Relaxed structures: amorphous Zn50Ge20W20Mg10 oxide

A learned potential made each cell by melting and quenching, and DFT then relaxed it at 0 K.

A cell of the glass, with its volume free (Ge8Mg4O64W8Zn20), relaxed in r2SCAN+rVV10:
104
Lattice="10.8565 0 0 0 10.8565 0 0 0 10.8565" pbc="T T T"
O 1.428 4.267 0.035
W 10.438 3.73 0.052
O 10.282 7.906 0.153
Zn 8.457 1.026 0.294
Ge 3.17 3.216 0.331
O 6.987 10.618 0.331
O 2.172 1.647 0.53
Zn 5.094 6.233 0.609
Ge 6.301 3.268 0.675
O 4.75 2.41 0.829
O 1.498 9.419 0.825
O 9.36 4.795 0.922
Ge 7.352 8.964 0.904
O 10.282 0.118 0.994
O 3.278 7.221 0.99
O 6.355 4.899 1.332
Ge 10.571 9.15 1.296
Zn 2.027 5.654 1.399
Zn 2.674 0.074 1.458
O 7.55 2.313 1.471
O 6.025 8.052 1.491
O 10.824 2.83 1.728
O 8.745 9.126 1.952
O 2.834 3.923 2.225
Ge 10.758 1.215 2.349
O 0.58 6.481 2.379
O 4.04 10.187 2.53
Zn 4.346 8.129 2.568
Zn 9.767 5.504 2.73
O 8.14 6.562 2.654
O 4.909 6.177 2.966
O 1.457 0.803 3.102
O 0.163 9.08 3.112
O 6.728 0.037 3.295
Zn 7.666 1.945 3.318
W 6.713 5.757 3.33
O 9.446 0.956 3.473
Zn 2.678 2.41 3.513
O 2.688 7.791 3.585
Zn 3.463 5.146 3.71
Zn 8.666 9.989 3.679
O 7.236 4.103 3.756
O 4.444 1.635 3.863
W 0.884 7.498 4.016
W 5.066 10.745 3.971
O 10.054 4.185 4.23
O 5.172 8.864 4.381
O 1.725 5.674 4.578
Mg 1.37 10.424 4.675
O 10.167 6.939 4.812
O 6.731 6.491 4.977
O 4.57 4.228 5.067
Ge 0.723 4.309 5.081
O 7.455 2.066 5.246
O 1.778 2.932 5.176
Zn 8.485 3.674 5.334
O 3.267 10.449 5.278
Mg 3.407 8.415 5.418
O 8.238 9.436 5.437
O 1.302 8.541 5.502
Zn 5.444 2.402 5.584
O 5.697 0.216 5.814
Zn 6.35 8.328 5.819
O 4.055 6.67 5.926
O 0.071 0.189 5.98
Zn 7.669 0.354 6.151
Zn 9.214 7.95 6.226
O 3.744 1.753 6.734
W 4.636 5.177 6.666
O 0.541 4.461 6.846
O 8.613 4.533 7.035
O 4.627 9.044 7.027
W 4.018 10.78 7.139
O 5.725 3.519 7.207
Mg 2.218 2.946 7.306
O 7.423 8.018 7.431
W 10.517 0.478 7.668
O 8.791 0.941 7.654
O 3.167 4.785 7.658
Ge 10.059 5.252 7.689
O 5.932 5.914 7.728
O 10.131 7.001 7.689
O 2.53 10.57 8.129
O 0.769 1.799 8.25
Mg 7.17 4.25 8.333
O 5.249 0.476 8.495
O 10.641 9.834 8.605
Zn 5.033 2.469 8.758
W 6.92 7.219 8.993
Zn 0.005 7.953 9.223
O 3.208 2.695 9.325
O 10.389 4.707 9.296
Zn 2.767 5.689 9.377
O 7.831 5.773 9.432
O 1.999 7.476 9.417
Zn 2.239 0.989 9.572
O 6.597 3.111 9.803
O 5.298 7.32 9.762
O 7.785 8.384 10.13
O 9.615 2.278 10.238
Zn 5.38 10.554 10.228
O 3.672 9.885 10.559
O 3.864 4.86 10.694
Ge 2.673 8.454 10.736

A cell of the glass, with its volume free (Ge8Mg4O64W8Zn20), relaxed in r2SCAN+rVV10:
104
Lattice="11.1109 0 0 0 11.1109 0 0 0 11.1109" pbc="T T T"
Zn 4.771 7.574 0.012
Zn 4.119 4.283 0.13
O 0.444 9.093 0.101
O 2.362 3.381 0.244
Zn 10.703 7.354 0.228
O 8.067 4.871 0.331
W 4.821 10.712 0.399
Zn 6.981 2.205 0.643
O 3.463 0.737 0.849
O 5.627 3.451 0.8
O 9.132 8.514 0.894
O 5.799 9.104 0.861
W 1.288 4.7 0.993
O 4.538 6.028 1.12
O 0.894 1.062 1.166
O 11.023 3.384 1.223
O 9.631 11.079 1.327
O 6.085 0.502 1.393
O 10.881 5.875 1.396
Ge 7.39 8.319 1.396
O 8.735 2.465 1.484
Zn 6.332 5.123 1.524
Zn 9.294 4.465 1.736
W 10.327 1.592 1.806
O 7.356 6.78 2.421
Zn 2.463 0.858 2.525
O 2.145 4.984 2.506
Mg 9.644 9.482 2.628
Zn 3.487 6.598 2.751
O 7.67 9.427 2.801
O 1.632 7.549 2.948
O 3.006 10.116 2.953
O 7.071 4.179 3.153
Zn 6.631 10.946 3.212
O 4.73 8.122 3.254
O 10.427 1.563 3.546
Zn 0.237 6.253 3.475
O 9.59 5.115 3.569
Ge 1.674 9.164 3.602
Ge 8.525 6.496 3.782
O 9.775 7.76 3.788
O 0.126 9.961 3.837
O 7.611 1.351 3.975
O 2.089 1.712 4.122
W 6.941 2.943 4.426
O 4.257 5.696 4.42
Zn 5.771 7.033 4.549
Ge 4.256 9.311 4.483
O 5.209 10.823 4.583
O 5.235 2.618 4.733
Mg 0.481 1.372 5.115
Zn 3.383 2.481 5.136
O 0.918 5.489 5.215
O 7.486 6.497 5.164
O 2.545 9.066 5.18
Zn 10.318 8.887 5.331
O 5.067 8.388 5.808
O 7.63 3.558 5.946
O 8.941 10.072 6.037
O 11.006 2.949 6.123
Ge 3.821 5.46 6.071
Zn 5.749 0.272 6.375
O 3.267 3.85 6.483
W 0.063 4.66 6.542
O 1.28 0.454 6.719
Mg 7.643 5.353 6.778
O 9.622 5.567 6.803
O 0.078 8.142 6.783
O 4.06 1.175 6.949
O 5.491 5.54 6.892
Zn 1.962 8.255 6.957
O 3.03 6.609 7.111
O 7.554 0.901 7.19
W 8.148 9.792 7.617
O 8.257 8.029 7.745
Zn 4.865 8.584 7.671
O 3.3 9.799 7.727
O 6.319 9.935 7.669
W 2.619 0.364 7.854
Zn 10.128 7.213 7.991
Mg 4.043 3.045 8.114
O 0.947 4.878 8.068
O 5.984 3.07 8.367
O 8.899 3.34 8.381
W 7.561 2.231 8.469
Ge 5.383 5.781 8.643
O 7.153 5.595 8.826
O 2.675 1.912 8.938
Zn 2.309 6.038 8.943
O 1.747 7.955 9.017
O 9.13 10.306 9.048
O 4.909 7.384 9.151
O 4.066 4.772 9.266
O 1.751 10.848 9.541
O 9.716 6.634 9.765
O 5.13 0.059 9.884
O 7.663 1.48 10.075
Ge 1.893 9.195 10.213
Ge 8.105 6.128 10.255
Zn 2.052 1.514 10.751
Zn 9.789 9.996 10.801
O 1.782 5.908 10.856
O 7.036 7.347 10.941
O 3.45 9.19 11.088

A cell of the glass, with its volume free (Ge8Mg4O64W8Zn20), relaxed in r2SCAN+rVV10:
104
Lattice="11.0182 0 0 0 11.0182 0 0 0 11.0182" pbc="T T T"
O 5.821 0.894 0.128
Zn 10.468 1.333 0.14
O 5.793 8.781 0.055
O 9.131 7.99 0.165
Zn 4.751 7.188 0.323
Ge 7.521 8.764 0.257
O 3.2 2.547 0.404
O 8.585 5.044 0.377
Ge 1.68 6.47 0.402
O 10.966 3.226 0.592
O 8.639 2.023 0.661
Ge 7.332 0.988 1.048
Zn 1.452 9.543 0.964
O 3.421 9.705 0.967
O 6.174 3.579 1.065
O 7.93 10.307 1.206
Zn 1.694 3.333 1.39
O 2.233 5.178 1.429
O 0.35 0.004 1.452
Mg 4.75 2.125 1.571
O 1.161 7.681 1.553
Zn 9.2 6.842 1.712
Zn 9.62 3.853 1.775
O 7.381 7.697 1.93
Zn 9.678 10.351 2.052
O 4.692 6.63 2.194
O 6.591 1.461 2.588
Ge 3.799 10.102 2.618
O 3.78 0.814 2.714
O 10.16 5.655 2.848
Zn 3.619 5.139 2.916
O 10.006 8.622 2.987
O 1.429 2.645 3.141
O 4.559 3.464 3.131
Ge 6.192 6.973 3.062
Zn 0.761 0.852 3.207
Mg 6.578 3.511 3.176
Zn 0.855 6.644 3.223
O 7.001 5.427 3.345
O 5.227 9.402 3.316
O 8.686 3.366 3.409
O 2.276 9.533 3.4
O 9.823 0.701 3.539
Zn 3.274 2.22 3.894
Zn 6.766 0.167 3.969
O 2.122 5.476 4.191
Zn 8.719 5.383 4.26
Ge 9.236 2.063 4.5
O 7.887 9.635 4.47
Zn 0.977 3.907 4.599
O 5.952 7.457 4.738
W 9.443 8.816 4.686
O 1.647 0.305 5.008
O 1.119 7.793 4.977
O 7.75 1.551 5.222
W 1.84 9.463 5.247
O 9.154 7.169 5.25
Ge 5.362 9.05 5.287
O 5.528 10.822 5.421
O 10.621 2.661 5.455
O 2.588 2.972 5.526
O 10.753 9.745 5.536
O 3.558 8.857 5.566
O 8.534 4.465 6.027
Zn 2.086 6.235 5.996
O 5.264 2.732 6.191
O 0.388 5.164 6.342
Zn 0.944 1.521 6.439
Zn 6.427 1.177 6.516
W 3.75 3.238 6.952
O 3.537 5.04 7.006
O 5.974 8.642 6.985
W 9.846 4.79 7.186
O 1.871 9.761 7.21
O 8.361 10.233 7.153
O 10.827 0.493 7.603
O 2.428 1.99 7.677
O 2.152 7.051 7.852
Ge 6.831 9.722 8.006
O 6.221 0.348 8.243
O 9.345 6.155 8.198
O 10.134 3.498 8.392
O 10.568 8.725 8.371
W 9.786 10.332 8.358
W 2.36 8.704 8.614
O 4.344 3.101 8.755
Mg 3.009 5.538 8.882
O 4.03 9.096 8.952
Zn 5.726 1.816 9.394
O 7.068 3.327 9.395
O 2.016 3.956 9.434
O 7.75 9.156 9.401
O 3.743 0.711 9.589
Zn 10.009 7.315 9.614
W 2.601 2.109 9.709
Zn 0.103 4.165 9.942
O 1.056 1.33 9.976
O 1.429 9.154 10.045
O 9.578 10.992 9.984
O 0.344 6.085 10.337
O 5.939 5.833 10.358
O 3.067 6.877 10.356
Mg 4.625 10.268 10.539
W 6.992 4.457 10.768

A cell of the glass, with its volume free (Ge8Mg4O64W8Zn20), relaxed in r2SCAN+rVV10:
104
Lattice="11.3329 0 0 0 11.3329 0 0 0 11.3329" pbc="T T T"
O 7.533 1.577 0.309
O 8.611 9.415 0.415
O 3.047 10.359 0.577
O 10.358 7.566 0.703
O 10.8 10.885 0.774
O 2.767 1.73 0.916
O 5.481 8.418 0.875
O 0.837 4.97 0.978
Zn 1.831 8.913 1.048
Zn 4.975 10.239 0.988
Zn 7.315 7.946 1.066
O 5.362 0.802 1.21
Zn 2.67 5.595 1.18
O 3.023 7.438 1.245
O 11.228 2.157 1.29
O 9.585 4.209 1.275
Zn 1.564 3.209 1.435
Mg 7.589 4.281 1.42
W 10.152 9.435 1.523
Ge 4.272 2.462 1.735
Zn 10.729 5.907 1.915
Ge 6.977 1.518 2.031
O 3.306 3.946 2.034
O 5.963 2.981 2.274
O 0.399 8.862 2.35
O 6.733 5.773 2.395
Zn 4.278 8.19 2.545
O 8.3 2.644 2.709
W 10.167 2.741 2.679
O 7.437 0.194 3.073
O 7.272 8.455 3.063
O 9.464 9.842 3.117
O 5.035 10.074 3.102
O 2.65 9.368 3.263
O 3.92 1.661 3.353
O 9.658 6.395 3.366
Ge 6.699 10.014 3.619
O 10.363 1.287 3.713
O 10.971 3.945 3.703
Zn 3.523 11.171 3.777
W 6.029 5.946 4.05
O 0.92 6.893 4.033
O 4.714 7.157 4.075
Zn 8.643 7.652 4.26
W 1.421 8.564 4.351
Mg 10.1 10.944 4.628
Zn 4.852 2.616 4.667
O 5.345 4.436 4.664
Zn 10.742 5.689 4.789
O 0.318 9.833 5.06
O 7.282 6.417 5.204
O 6.736 10.178 5.373
O 3.01 11.16 5.606
O 2.509 8.191 5.726
O 8.938 8.529 5.976
O 5.476 1.965 6.294
Zn 3.66 9.436 6.441
O 9.196 11.189 6.457
O 10.53 6.069 6.586
Ge 7.97 9.849 6.582
Zn 1.419 0.01 6.653
Zn 4.31 0.678 7.059
Zn 7.048 2.344 7.116
O 8.849 2.475 7.408
Zn 9.265 7.205 7.394
O 0.114 1.232 7.483
O 1.1 3.913 7.627
O 4.792 10.252 7.587
O 2.602 1.519 7.683
Ge 9.704 1.035 7.791
O 1.528 9.783 7.856
Zn 0.198 5.576 8.081
O 7.453 9.613 8.199
O 8.001 5.839 8.278
O 1.553 6.92 8.545
W 1.395 2.497 8.628
O 5.408 4.62 8.835
O 6.569 1.792 8.996
Mg 5.626 9.309 9.004
O 9.733 8.27 9.095
W 1.867 8.565 9.108
O 9.583 0.282 9.385
W 6.802 5.761 9.558
O 5.849 7.321 9.552
O 3.608 8.664 9.582
O 2.721 3.303 9.692
O 11.239 2.741 9.811
O 10.527 5.693 9.816
Zn 8.675 9.906 9.753
O 1.393 0.721 10.016
O 4.245 0.667 10.024
Ge 4.277 4.057 10.094
Ge 9.729 7.127 10.421
O 6.404 10.652 10.403
W 6.047 1.102 10.508
O 0.933 8.869 10.584
Mg 10.901 0.998 10.777
O 7.08 4.579 10.875
O 3.887 5.505 10.93
O 8.021 6.866 10.865
Ge 2.785 0.488 10.997
Zn 10.755 4.209 11.025
Zn 4.336 7.396 10.997
O 5.02 2.842 11.152

A cell of the glass, with its volume free (Ge8Mg4O64W8Zn20), relaxed in r2SCAN+rVV10:
104
Lattice="11.3417 0 0 0 11.3417 0 0 0 11.3417" pbc="T T T"
O 1.942 3.855 0.104
Mg 0.315 1.983 0.245
Zn 6.785 9.43 0.416
O 7.621 5.638 0.563
O 2.871 7.186 0.692
O 0.609 8.801 0.718
O 7.606 11.116 0.744
O 7.332 3.072 0.775
Ge 8.983 2.547 0.921
O 10.454 3.458 0.87
Zn 0.366 4.795 1.001
Ge 8.179 7.185 1.072
Zn 4.124 5.874 1.379
O 6.731 8.016 1.74
O 10.235 10.452 1.743
Zn 2.733 3.325 1.846
O 1.435 1.893 1.931
Ge 8.724 11.242 2.1
Zn 6.994 4.464 2.23
O 4.527 2.888 2.264
O 9.354 7.223 2.404
O 8.987 1.644 2.503
O 2.767 5.168 2.704
O 0.117 5.629 2.748
O 5.586 5.838 2.671
Mg 0.301 9.401 2.661
O 1.854 10.574 2.849
O 4.734 8.914 3.02
O 8.664 4.61 3.159
Ge 1.772 0.893 3.338
W 5.727 7.503 3.535
O 1.615 7.933 3.47
O 8.076 10.41 3.491
Ge 9.837 5.814 3.573
Ge 1.633 6.175 3.553
O 6.768 2.879 3.692
Zn 3.027 9.33 3.683
W 5.036 2.401 3.936
Zn 8.962 8.657 4.044
O 3.315 1.347 4.075
Mg 8.771 2.9 4.187
O 7.237 7.807 4.395
O 10.724 9.484 4.494
O 0.552 1.081 4.587
O 10.467 4.219 4.8
O 5.643 0.807 4.854
O 9.836 6.921 4.921
Zn 7.418 0.13 4.982
O 4.741 7.11 5.012
O 4.543 3.593 5.135
O 1.182 6.016 5.241
Zn 10.404 11.226 5.194
O 9.008 1.236 5.289
Zn 0.137 7.872 5.366
O 3.334 9.986 5.579
O 1.942 3.689 5.915
Zn 4.246 0.446 6.126
W 0.313 4.353 6.179
O 7.837 10.076 6.29
Zn 1.131 1.359 6.391
O 7.949 3.595 6.387
Zn 5.407 6.99 6.822
O 1.409 8.332 6.822
Zn 3.606 3.312 6.901
Zn 9.193 2.135 6.967
O 11.067 2.817 7.017
O 2.889 1.424 7.074
W 2.995 9.255 7.218
O 11.257 0.008 7.289
O 5.426 5.114 7.254
O 5.54 2.294 7.4
W 6.544 3.742 7.518
O 0.048 5.535 7.511
O 7.044 7.629 7.584
O 9.857 8.58 7.639
W 8.13 9.045 7.701
O 3.983 7.903 7.83
O 4.756 10.559 7.765
Zn 1.387 6.66 8.169
Mg 0.192 9.496 8.221
O 2.23 10.301 8.406
O 9.148 1.299 8.647
Ge 10.755 0.656 8.926
O 3.222 3.468 8.86
Zn 2.463 1.61 8.974
O 7.73 10.022 9.136
O 7.176 3.884 9.167
O 1.094 8.192 9.421
W 5.038 11.102 9.525
O 6.331 0.938 9.709
O 0.684 1.604 9.687
O 2.405 6.071 9.685
O 10.671 10.438 9.725
Zn 8.161 0.452 10.203
O 3.624 0.614 10.152
Ge 3.069 4.539 10.216
O 5.274 9.707 10.6
Zn 6.508 4.392 10.878
O 4.585 4.805 11.129
W 1.372 7.497 11.084
O 9.656 1.273 11.24
O 0.094 6.285 11.224
O 8.61 8.396 11.227
Zn 10.148 9.585 11.335

A cell of the glass, with its volume free (Ge8Mg4O64W8Zn20), relaxed in r2SCAN+rVV10:
104
Lattice="11.0682 0 0 0 11.0682 0 0 0 11.0682" pbc="T T T"
O 10.829 10.143 0.274
Zn 9.229 9.053 0.359
O 4.099 5.943 0.507
W 0.105 6.031 0.499
O 1.486 7.277 0.543
O 4.845 8.83 0.688
Zn 10.451 0.837 0.827
O 6.974 6.165 1.048
O 7.548 9.786 0.969
O 1.128 1.703 1.055
Zn 6.594 8.059 1.258
O 4.762 3.725 1.42
Zn 0.868 9.029 1.438
O 2.499 10.091 1.351
O 1.667 4.596 1.511
O 8.838 1.631 1.562
O 4.918 0.231 1.789
Zn 5.541 2.093 1.902
Zn 5.331 5.498 1.951
O 10.3 5.791 2.008
Zn 7.573 0.042 2.346
W 1.246 3.041 2.302
Zn 8.417 5.87 2.281
W 4.061 9.787 2.363
O 10.255 8.585 2.467
O 3.35 7.912 2.636
O 10.699 3.133 2.954
O 5.77 8.944 3.049
O 6.903 1.628 3.235
O 8.038 7.559 3.243
Mg 8.79 2.58 3.364
O 7.955 4.363 3.408
O 2.359 2.445 3.555
O 9.086 10.731 3.626
O 5.794 6.049 3.713
O 3.446 10.346 3.932
W 9.246 8.989 3.98
O 3.169 5.623 4.336
Ge 3.374 7.369 4.269
Ge 6.438 7.842 4.348
Ge 6.825 4.866 4.622
Zn 2.638 0.9 4.799
O 1.854 8.02 4.948
Zn 6.337 1.541 5.037
O 7.643 8.972 5.083
O 4.475 1.545 5.239
O 4.782 7.899 5.236
O 9.351 2.398 5.279
O 10.464 8.75 5.263
O 1.012 10.92 5.337
O 7.2 6.338 5.611
O 6.528 3.581 5.731
O 1.236 4.573 5.967
Ge 2.871 5.183 6.01
W 1.259 9.346 6.104
O 7.505 0.568 6.291
O 9.576 5.285 6.33
Ge 4.019 2.325 6.727
O 4.038 4.096 6.7
W 8.858 1.606 6.776
O 2.407 1.704 6.775
O 2.9 9.632 6.869
Ge 8.246 6.196 7.027
O 3.053 6.598 6.994
Ge 0.006 4.883 7.158
Zn 4.264 8.125 7.269
O 10.222 0.655 7.493
O 6.138 8.338 7.52
O 8.726 7.753 7.611
O 0.438 9.084 7.689
Mg 6.397 3.759 7.8
O 5.28 2.126 7.908
Zn 0.949 1.696 7.956
O 8.159 2.744 7.981
O 10.905 3.328 7.965
O 0.301 6.242 8.231
O 7.431 5.369 8.291
Zn 2.158 6.589 8.726
Mg 10.343 7.865 8.72
W 7.367 8.838 8.735
Zn 2.737 10.052 8.901
O 3.141 8.167 9.204
O 6.687 10.411 9.209
O 1.334 0.355 9.319
O 9.162 9.403 9.324
Zn 10.515 10.816 9.339
Zn 9.753 3.462 9.49
Zn 5.004 1.508 9.646
O 2.704 4.945 9.605
O 5.476 4.336 9.693
O 7.014 7.688 10.03
O 4.029 10.989 10.042
O 9.514 1.504 10.139
Mg 7.122 5.515 10.258
O 11.027 4.594 10.546
O 3.447 2.518 10.623
O 8.222 3.846 10.7
W 3.973 4.285 10.687
O 10.012 7.174 10.701
Zn 2.463 0.701 10.982
Zn 5.747 10.413 10.964
O 6.457 1.539 11.063
Ge 8.105 2.132 11.067
Zn 3.456 7.699 11.066
